Relaxed surfaces of Y23Ir20 (P-3m1)

Miller indices refer to the conventional cell with roughly a = 4.8 Å, c = 45.3 Å. A slab's termination, or an adsorbate's site, needn't be the most stable one. Unless it was free, the lattice is the bulk crystal's, which may come from another functional.

A (11-21) slab (100 Ir and 115 Y atoms), relaxed in r2SCAN with the first 77 atoms held:
215
Lattice="8.3218 0 0 4.1609 45.4353 0 0 0 27.1926" pbc="T T F"
Ir 1.387 4.595 11.461
Y 4.161 5.578 11.513
Ir 6.935 6.526 11.563
Y 1.387 7.495 11.614
Y 6.935 9.449 11.718
Ir 4.161 10.461 11.771
Y 1.387 11.427 11.823
Ir 6.935 12.408 11.874
Y 4.161 13.385 11.926
Ir 1.387 14.389 11.979
Y 6.935 15.378 12.032
Ir 4.161 16.383 12.085
Y 9.709 17.357 12.137
Ir 6.935 18.35 12.189
Y 4.161 19.354 12.242
Ir 9.709 20.32 12.293
Y 6.935 21.309 12.346
Y 9.709 23.238 12.448
Ir 6.935 24.226 12.5
Y 4.161 25.192 12.551
Ir 9.709 26.196 12.605
Y 6.935 27.189 12.657
Ir 4.161 28.164 12.709
Y 9.709 29.168 12.762
Ir 6.935 30.157 12.814
Y 4.161 31.161 12.867
Ir 9.709 32.138 12.919
Y 6.935 33.12 12.971
Ir 4.161 34.085 13.022
Y 9.709 35.097 13.076
Y 6.935 37.051 13.179
Ir 9.709 38.021 13.231
Y 4.161 38.968 13.281
Ir 6.935 39.951 13.333
Y 9.709 40.97 13.387
Ir 4.161 41.948 13.439
Y 6.935 42.944 13.491
Ir 9.709 43.941 13.544
Ir 2.774 0.478 13.649
Y 4.161 44.927 13.596
Y 5.548 1.475 13.701
Ir 8.322 2.471 13.754
Y 2.774 3.449 13.806
Ir 5.548 4.468 13.86
Y 8.322 5.451 13.912
Ir 2.774 6.399 13.962
Y 5.548 7.368 14.013
Y 2.774 9.322 14.117
Ir 8.322 10.334 14.17
Y 5.548 11.3 14.221
Ir 2.774 12.281 14.273
Y 8.322 13.258 14.325
Ir 5.548 14.262 14.378
Y 2.774 15.251 14.431
Ir 8.322 16.256 14.484
Y 5.548 17.23 14.535
Ir 2.774 18.223 14.588
Y 8.322 19.227 14.641
Ir 5.548 20.193 14.692
Y 2.774 21.182 14.745
Y 5.548 23.111 14.847
Ir 2.774 24.099 14.899
Y 8.322 25.065 14.95
Ir 5.548 26.069 15.003
Y 2.774 27.062 15.056
Ir 8.322 28.037 15.108
Y 5.548 29.041 15.161
Ir 2.774 30.03 15.213
Y 8.322 31.034 15.266
Ir 5.548 32.011 15.318
Y 11.096 32.993 15.37
Ir 8.322 33.958 15.421
Y 5.548 34.97 15.475
Y 11.096 36.924 15.578
Ir 5.548 37.894 15.63
Y 8.322 38.841 15.68
Ir 11.096 39.824 15.732
Y 9.315 23.928 7.546
Y 4.076 25.679 7.707
Y 6.934 27.659 7.774
Y 9.769 29.532 7.893
Ir 6.807 24.9 7.974
Ir 9.696 26.52 7.98
Y 4.278 31.429 7.976
Y 10.287 35.29 8.001
Ir 4.172 28.477 8.105
Y 7.189 33.332 8.129
Ir 7.016 30.495 8.212
Ir 9.871 32.447 8.276
Ir 4.496 34.267 8.489
Y 7.227 37.361 8.451
Y 4.222 39.3 8.46
Y 9.72 41.251 8.52
Ir 9.834 38.186 8.638
Y 6.938 43.234 8.621
Ir 6.919 40.143 8.721
Y 4.166 45.188 8.726
Y 5.558 1.714 8.834
Ir 4.136 42.165 8.805
Ir 9.703 44.174 8.9
Ir 2.79 0.758 9.009
Y 2.787 3.697 8.964
Y 2.264 9.703 9.021
Ir 8.369 2.761 9.131
Y 8.295 5.624 9.102
Ir 5.602 4.804 9.246
Y 5.341 7.61 9.279
Ir 2.722 6.766 9.356
Y 5.373 11.65 9.414
Y 8.268 13.552 9.477
Ir 8.072 10.673 9.615
Ir 2.682 12.507 9.624
Y 2.743 15.486 9.607
Y 5.512 17.453 9.705
Ir 5.517 14.534 9.762
Y 8.324 19.377 9.82
Ir 8.273 16.539 9.862
Y 2.895 21.352 9.885
Y 5.643 23.333 9.866
Ir 2.756 24.286 9.907
Ir 2.717 18.489 9.957
Ir 5.559 20.412 10.113
Y 8.317 25.466 10.233
Ir 5.536 26.366 10.194
Ir 8.353 28.38 10.245
Y 2.793 27.357 10.292
Ir 2.809 30.319 10.345
Y 5.574 29.334 10.384
Y 8.387 31.331 10.495
Ir 5.613 32.276 10.476
Ir 8.461 34.334 10.517
Y 11.181 33.245 10.594
Y 5.699 35.243 10.68
Y 11.136 37.164 10.808
Ir 5.584 38.161 10.789
Y 8.367 39.16 10.92
Ir 11.116 40.093 10.876
Y 5.555 41.129 10.995
Ir 8.322 42.094 10.967
Y 11.095 43.086 11.085
Ir 5.549 44.077 11.072
Ir 6.941 0.614 11.176
Y 8.325 45.062 11.184
Y 1.395 1.593 11.299
Ir 4.169 2.615 11.288
Y 6.934 3.551 11.415
Y 5.548 40.868 15.778
Ir 8.313 41.804 15.904
Y 11.088 42.827 15.894
Ir 5.542 43.806 16.016
Y 8.319 44.793 16.009
Ir 6.933 0.342 16.121
Y 1.388 1.333 16.108
Ir 4.161 2.325 16.226
Y 6.927 3.29 16.198
Ir 1.366 4.327 16.317
Y 4.116 5.259 16.272
Ir 6.898 6.258 16.404
Y 1.347 7.255 16.385
Y 6.784 9.176 16.513
Y 1.301 11.175 16.599
Ir 4.022 10.086 16.676
Ir 6.87 12.143 16.716
Y 4.096 13.088 16.698
Ir 1.352 14.101 16.848
Y 6.908 15.085 16.809
Ir 4.13 16.04 16.947
Y 9.69 17.062 16.901
Ir 6.947 18.054 16.999
Y 4.166 18.953 16.96
Ir 6.924 24.007 17.08
Ir 9.765 25.93 17.235
Ir 9.727 20.134 17.285
Y 6.84 21.087 17.327
Y 9.588 23.067 17.307
Ir 4.21 27.88 17.331
Y 4.158 25.042 17.372
Ir 6.966 29.885 17.431
Y 6.97 26.966 17.487
Y 9.74 28.933 17.586
Ir 9.8 31.913 17.569
Ir 4.411 33.746 17.578
Y 4.214 30.868 17.716
Y 7.11 32.769 17.779
Ir 9.76 37.653 17.837
Y 7.142 36.809 17.913
Ir 6.881 39.615 17.947
Y 4.188 38.795 18.091
Ir 4.114 41.659 18.062
Y 10.219 34.716 18.171
Y 9.696 40.722 18.228
Ir 9.692 43.661 18.184
Ir 2.779 0.245 18.292
Ir 8.347 2.255 18.388
Y 6.925 42.705 18.359
Ir 5.564 4.276 18.472
Y 4.156 44.666 18.467
Y 5.545 1.185 18.572
Ir 2.648 6.233 18.554
Y 2.763 3.169 18.672
Y 8.261 5.119 18.732
Y 5.256 7.058 18.742
Ir 7.987 10.153 18.704
Ir 2.612 11.972 18.917
Ir 5.467 13.925 18.98
Y 5.294 11.087 19.063
Ir 8.311 15.942 19.088
Y 2.196 9.129 19.191
Y 8.205 12.99 19.217
Ir 2.787 17.899 19.212
Ir 5.676 19.519 19.218
Y 2.714 14.887 19.299
Y 5.549 16.76 19.419
Y 8.407 18.74 19.486
Y 3.168 20.491 19.646

A (11-23) slab (100 Ir and 115 Y atoms), relaxed in r2SCAN with the first 79 atoms held:
215
Lattice="8.3218 0 0 4.1609 45.9406 0 0 0 27.2648" pbc="T T F"
Ir 4.161 15.449 11.521
Y 8.322 30.442 11.47
Y 5.548 0.454 11.571
Ir 5.548 31.408 11.623
Ir 8.322 1.439 11.728
Y 9.709 16.412 11.674
Ir 6.935 17.395 11.83
Y 11.096 32.378 11.778
Y 2.774 2.406 11.882
Ir 8.322 33.333 11.929
Ir 5.548 3.414 12.042
Y 4.161 18.388 11.988
Ir 9.709 19.343 12.139
Y 5.548 34.334 12.088
Y 8.322 4.386 12.196
Ir 2.774 5.323 12.345
Y 6.935 20.32 12.295
Y 11.096 36.267 12.395
Y 5.548 6.282 12.497
Ir 5.548 37.226 12.547
Y 9.709 22.228 12.598
Y 8.322 38.162 12.696
Y 2.774 8.215 12.804
Ir 6.935 23.206 12.753
Y 4.161 24.161 12.905
Ir 11.096 39.135 12.851
Ir 8.322 9.215 12.963
Y 5.548 40.143 13.011
Y 5.548 10.17 13.115
Ir 9.709 25.154 13.062
Y 6.935 26.137 13.218
Ir 8.322 41.11 13.164
Ir 2.774 11.141 13.269
Y 11.096 42.095 13.321
Y 8.322 12.107 13.422
Ir 4.161 27.1 13.371
Y 9.709 28.093 13.529
Ir 5.548 43.081 13.477
Ir 5.548 13.1 13.58
Y 8.322 44.056 13.632
Y 2.774 14.079 13.736
Ir 6.935 29.072 13.685
Y 4.161 30.065 13.842
Ir 11.096 45.032 13.787
Y 1.387 0.077 13.944
Ir 8.322 15.072 13.893
Y 5.548 16.035 14.046
Ir 9.709 31.031 13.996
Ir 4.161 1.062 14.1
Ir 2.774 17.018 14.202
Y 6.935 32.002 14.15
Y 6.935 2.029 14.254
Ir 4.161 32.957 14.302
Ir 1.387 3.037 14.414
Y 8.322 18.011 14.36
Ir 5.548 18.966 14.512
Y 9.709 33.957 14.461
Y 4.161 4.009 14.569
Ir 6.935 4.946 14.717
Y 2.774 19.944 14.667
Y 6.935 35.89 14.768
Y 1.387 5.905 14.87
Ir 9.709 36.849 14.92
Y 5.548 21.852 14.97
Ir 2.774 22.829 15.126
Y 4.161 37.786 15.069
Y 6.935 7.838 15.177
Ir 6.935 38.758 15.223
Ir 4.161 8.839 15.336
Y 8.322 23.784 15.277
Ir 5.548 24.777 15.435
Y 9.709 39.766 15.383
Y 1.387 9.794 15.487
Ir 4.161 40.733 15.537
Ir 6.935 10.764 15.641
Y 2.774 25.76 15.591
Ir 8.322 26.723 15.744
Y 6.935 41.718 15.693
Y 4.161 11.73 15.795
Y 9.317 23.418 7.798
Y 2.296 9.6 7.9
Y 8.666 39.015 7.957
Y 4.061 25.158 8.138
Y 3.855 36.323 8.246
Ir 5.72 38.249 8.194
Y 5.716 41.113 8.187
Y 5.323 11.292 8.293
Ir 6.795 24.342 8.32
Y 6.91 27.098 8.407
Ir 11.354 39.967 8.364
Ir 9.679 25.955 8.496
Y 11.15 42.901 8.49
Ir 7.97 10.232 8.562
Y 8.24 13.045 8.599
Ir 8.427 41.819 8.601
Ir 2.626 12.057 8.719
Y 9.723 28.923 8.716
Ir 4.148 27.93 8.815
Y 8.349 44.833 8.809
Y 2.73 14.937 8.92
Ir 5.57 43.894 8.908
Ir 5.473 13.973 9.042
Y 4.147 30.86 9.015
Y 1.421 0.852 9.131
Ir 6.915 29.884 9.11
Ir 11.14 45.826 9.212
Ir 8.255 15.899 9.336
Y 5.52 16.816 9.26
Y 6.931 32.669 9.346
Ir 9.688 31.755 9.386
Ir 4.208 1.835 9.532
Y 6.943 2.751 9.46
Ir 2.715 17.807 9.623
Y 8.327 18.704 9.585
Ir 4.182 33.822 9.68
Y 9.792 34.557 9.728
Y 4.128 4.694 9.79
Ir 1.425 3.85 9.851
Y 2.895 20.643 9.858
Ir 5.557 19.683 9.982
Y 5.641 22.598 10.043
Y 6.998 36.672 10.007
Y 1.163 6.63 10.135
Y 6.488 8.548 10.098
Ir 9.866 37.474 10.057
Ir 6.879 5.645 10.188
Ir 2.752 23.545 10.189
Ir 3.931 9.692 10.409
Y 4.228 38.723 10.442
Ir 7.05 39.554 10.451
Y 8.311 24.669 10.628
Ir 5.529 25.577 10.68
Y 9.763 40.556 10.67
Y 1.224 10.581 10.811
Ir 4.194 41.589 10.754
Ir 6.822 11.57 10.861
Y 2.783 26.551 10.88
Ir 8.331 27.554 10.948
Y 6.973 42.512 10.956
Ir 9.735 43.492 11.038
Y 4.099 12.536 11.099
Ir 1.351 13.525 11.154
Y 5.543 28.498 11.176
Ir 2.772 29.49 11.256
Y 4.173 44.463 11.262
Y 6.921 14.468 11.39
Ir 6.953 45.446 11.357
Y 5.562 27.704 15.875
Ir 9.691 42.667 15.908
Ir 1.389 12.682 16.009
Y 4.149 43.649 16.003
Y 6.94 13.674 16.089
Ir 2.81 28.647 16.111
Y 8.384 29.636 16.166
Ir 6.909 44.621 16.227
Ir 4.151 14.618 16.317
Y 9.67 45.6 16.309
Y 9.7 15.621 16.385
Ir 5.661 30.602 16.404
Ir 8.288 0.583 16.511
Y 2.936 31.591 16.454
Y 2.719 1.616 16.595
Ir 6.953 16.595 16.585
Y 4.172 17.503 16.637
Ir 5.433 2.618 16.814
Y 8.255 3.449 16.823
Ir 8.551 32.48 16.856
Ir 9.73 18.627 17.076
Y 11.319 35.542 17.13
Ir 5.604 36.527 17.076
Ir 2.617 4.698 17.207
Y 6.842 19.574 17.222
Y 5.995 33.624 17.167
Y 5.485 5.5 17.258
Ir 6.926 22.489 17.283
Y 9.587 21.529 17.407
Ir 11.057 38.322 17.414
Y 2.691 7.615 17.537
Y 8.355 37.478 17.475
Ir 8.3 8.35 17.585
Ir 9.768 24.364 17.642
Y 4.156 23.468 17.68
Ir 8.275 40.337 17.733
Y 5.54 39.421 17.805
Y 5.552 9.503 17.918
Ir 2.795 10.417 17.879
Ir 4.228 26.273 17.929
Y 6.962 25.356 18.005
Y 11.062 41.32 18.134
Ir 5.504 42.287 18.053
Y 8.336 11.312 18.249
Ir 5.568 12.288 18.155
Ir 7.01 28.199 18.223
Y 9.753 27.235 18.345
Ir 11.074 44.218 18.357
Y 2.759 13.249 18.548
Ir 8.335 14.242 18.45
Ir 9.857 30.115 18.546
Y 8.295 43.279 18.456
Ir 4.056 0.353 18.664
Y 4.242 29.127 18.665
Ir 4.513 31.94 18.703
Ir 2.803 16.217 18.769
Y 5.494 45.212 18.775
Ir 1.129 2.205 18.901
Y 5.573 15.074 18.857
Ir 5.687 17.83 18.945
Y 8.628 5.849 19.019
Y 7.16 30.88 18.971
Y 6.767 1.059 19.077
Ir 6.763 3.923 19.071
Y 8.422 17.014 19.127
Y 3.817 3.157 19.308
Y 10.187 32.572 19.365
Y 3.166 18.754 19.466

A (10-12) slab (60 Ir and 69 Y atoms), relaxed in r2SCAN with the first 52 atoms held:
129
Lattice="4.8046 0 0 0 46.1286 0 0 0 28.7132" pbc="T T F"
Y 0 5.756 11.86
Y 2.402 13.771 11.92
Ir 2.402 30.78 12.219
Ir 2.402 0.682 12.339
Y 0 23.687 12.329
Ir 0 38.725 12.267
Ir 2.402 16.698 12.457
Y 0 9.628 12.57
Y 2.402 33.694 12.754
Y 0 41.673 12.807
Y 2.402 3.618 12.878
Ir 0 26.614 12.865
Y 2.402 19.612 12.991
Ir 0 12.546 13.105
Ir 2.402 36.573 13.282
Ir 0 44.598 13.344
Y 0 29.567 13.407
Ir 2.402 22.486 13.518
Y 0 15.469 13.642
Ir 2.402 8.427 13.76
Y 2.402 39.479 13.815
Y 0 1.395 13.88
Ir 0 32.447 13.935
Y 2.402 25.405 14.054
Ir 0 18.388 14.177
Y 2.402 11.307 14.288
Ir 0 4.301 14.413
Ir 2.402 42.405 14.352
Ir 2.402 28.328 14.59
Y 0 21.262 14.704
Ir 2.402 14.26 14.83
Y 0 37.256 14.817
Y 0 7.18 14.941
Y 2.402 45.329 14.888
Y 2.402 31.246 15.125
Ir 0 24.176 15.238
Ir 2.402 2.149 15.429
Y 2.402 17.187 15.367
Ir 0 40.192 15.356
Ir 0 10.095 15.476
Y 0 27.103 15.775
Y 2.402 35.118 15.835
Y 0 43.126 15.894
Y 2.402 5.005 15.953
Y 0 13.02 16.013
Ir 0 30.029 16.312
Y 2.402 22.937 16.421
Ir 2.402 37.975 16.359
Ir 0 46.06 16.432
Ir 0 15.948 16.55
Y 2.402 8.878 16.663
Y 0 32.943 16.846
Y 2.402 37.201 7.576
Y 0 14.546 7.933
Y 2.402 24.356 8.339
Y 2.402 10.592 8.52
Ir 0 31.653 8.489
Ir 2.402 39.676 8.51
Ir 0 17.384 8.639
Y 0 34.353 8.692
Y 0 20.331 8.766
Y 2.402 42.609 8.766
Ir 2.402 27.075 8.971
Ir 2.402 13.433 9.078
Y 2.402 30.295 9.171
Ir 0 37.22 9.177
Y 2.402 16.37 9.516
Ir 0 23.211 9.504
Ir 2.402 45.523 9.574
Y 0 40.203 9.65
Y 2.402 2.259 9.841
Ir 0 9.426 9.753
Y 0 26.258 9.908
Ir 2.402 33.165 9.936
Ir 2.402 19.245 10.061
Y 0 12.155 10.259
Ir 0 43.041 10.276
Ir 0 29.148 10.529
Ir 2.402 5.067 10.629
Y 2.402 7.958 10.621
Y 2.402 21.98 10.631
Ir 0 15.057 10.714
Y 0 46.03 10.696
Y 2.402 38.021 10.78
Ir 2.402 24.898 11.131
Y 0 31.975 11.105
Ir 2.402 40.991 11.234
Ir 2.402 10.856 11.333
Y 0 17.977 11.306
Ir 0 2.798 11.353
Y 2.402 27.868 11.656
Y 0 35.85 11.755
Y 2.402 43.887 11.829
Y 0 2.839 16.947
Y 2.402 40.911 16.877
Ir 2.402 25.852 16.99
Y 0 18.894 17.066
Ir 2.402 11.727 17.155
Ir 0 35.912 17.252
Y 2.402 28.758 17.437
Ir 2.402 43.781 17.459
Ir 0 21.64 17.638
Ir 0 7.685 17.842
Y 2.402 14.61 17.787
Y 2.402 0.592 17.914
Ir 2.402 31.532 17.886
Y 0 38.813 18.004
Ir 2.402 17.663 18.189
Y 0 24.538 18.194
Ir 0 41.766 18.419
Y 0 10.607 18.522
Ir 2.402 3.531 18.645
Ir 0 27.5 18.61
Ir 0 13.8 18.719
Y 2.402 36.453 18.8
Y 2.402 20.553 18.924
Y 2.402 6.598 19.027
Ir 2.402 23.544 19.076
Y 0 30.393 19.107
Y 0 44.581 19.068
Ir 2.402 39.236 19.152
Ir 2.402 9.276 19.263
Y 0 16.512 19.348
Ir 0 1.47 19.516
Y 2.402 26.383 19.764
Y 2.402 42.196 19.937
Y 0 4.135 19.964
Ir 2.402 45.093 20.212
Y 2.402 1.568 21.051

A (10-10) slab (60 Ir and 69 Y atoms), relaxed in r2SCAN with the first 43 atoms held:
129
Lattice="4.8046 0 0 0 45.3718 0 0 0 26.3958" pbc="T T F"
Y 2.402 0 11.811
Ir 2.402 2.983 11.811
Y 2.402 5.968 11.811
Ir 2.402 10.857 11.811
Y 2.402 13.785 11.811
Ir 2.402 16.787 11.811
Y 2.402 19.763 11.811
Y 2.402 25.609 11.811
Ir 2.402 28.585 11.811
Y 2.402 31.587 11.811
Ir 2.402 34.514 11.811
Y 2.402 39.404 11.811
Ir 2.402 42.389 11.811
Ir 0 0.988 13.198
Y 0 3.963 13.198
Ir 0 6.916 13.198
Y 0 9.844 13.198
Ir 0 12.807 13.198
Y 0 15.782 13.198
Ir 0 18.758 13.198
Y 0 21.72 13.198
Ir 0 24.642 13.198
Y 0 27.609 13.198
Ir 0 30.581 13.198
Y 0 33.548 13.198
Y 0 37.485 13.198
Ir 0 40.389 13.198
Y 0 43.386 13.198
Y 2.402 1.986 14.585
Ir 2.402 4.983 14.585
Y 2.402 7.887 14.585
Y 2.402 11.824 14.585
Ir 2.402 14.791 14.585
Y 2.402 17.763 14.585
Ir 2.402 20.73 14.585
Y 2.402 23.652 14.585
Ir 2.402 26.614 14.585
Y 2.402 29.59 14.585
Ir 2.402 32.565 14.585
Y 2.402 35.528 14.585
Ir 2.402 38.455 14.585
Y 2.402 41.409 14.585
Ir 2.402 44.384 14.585
Y 0 19.288 7.586
Y 0 39.935 7.555
Y 0 0.191 7.676
Y 0 13.684 7.657
Y 0 31.38 7.68
Y 0 6.096 7.775
Y 0 25.547 7.753
Ir 0 3.268 7.916
Ir 0 16.578 7.936
Ir 0 28.364 7.921
Ir 0 42.657 7.927
Ir 0 10.936 7.972
Ir 0 34.264 8.063
Y 2.402 9.858 8.705
Y 2.402 3.888 8.96
Ir 2.402 12.885 9.019
Y 2.402 15.829 8.968
Ir 2.402 18.876 9.048
Y 2.402 21.743 8.962
Y 2.402 27.689 8.965
Y 2.402 33.508 9.031
Y 2.402 37.544 8.993
Ir 2.402 40.302 9.043
Y 2.402 43.363 8.956
Ir 2.402 0.895 9.086
Ir 2.402 24.683 9.133
Ir 2.402 30.656 9.072
Ir 2.402 6.889 9.169
Ir 0 20.713 10.246
Ir 0 38.485 10.241
Y 0 2.022 10.44
Ir 0 5.058 10.413
Ir 0 14.761 10.409
Y 0 23.637 10.447
Ir 0 26.561 10.412
Ir 0 32.494 10.416
Ir 0 44.449 10.393
Y 0 7.991 10.454
Y 0 11.814 10.466
Y 0 17.728 10.48
Y 0 29.547 10.457
Y 0 35.52 10.478
Y 0 41.466 10.474
Y 0 5.943 15.927
Y 0 13.845 15.925
Y 0 25.611 15.927
Y 0 31.567 15.943
Ir 0 34.491 15.908
Y 0 45.353 15.948
Ir 0 2.938 16.013
Ir 0 16.843 15.999
Y 0 19.811 15.967
Ir 0 28.611 15.993
Y 0 39.411 15.956
Ir 0 42.363 15.994
Ir 0 10.918 16.093
Ir 2.402 1.111 17.328
Ir 2.402 12.705 17.33
Ir 2.402 18.665 17.313
Ir 2.402 30.422 17.332
Ir 2.402 40.567 17.306
Y 2.402 3.993 17.421
Ir 2.402 6.973 17.369
Y 2.402 9.834 17.352
Y 2.402 15.736 17.444
Y 2.402 21.667 17.447
Ir 2.402 24.581 17.357
Y 2.402 27.547 17.414
Y 2.402 33.359 17.398
Y 2.402 37.678 17.406
Y 2.402 43.486 17.456
Ir 0 4.792 18.446
Ir 0 26.749 18.395
Ir 0 15.033 18.476
Ir 0 20.948 18.515
Ir 0 32.704 18.49
Ir 0 38.318 18.493
Ir 0 44.196 18.473
Y 0 35.498 18.573
Y 0 1.808 18.735
Y 0 17.926 18.709
Y 0 29.708 18.721
Y 0 41.311 18.71
Y 0 12.198 18.751
Y 0 23.75 18.776
Y 0 7.432 18.914
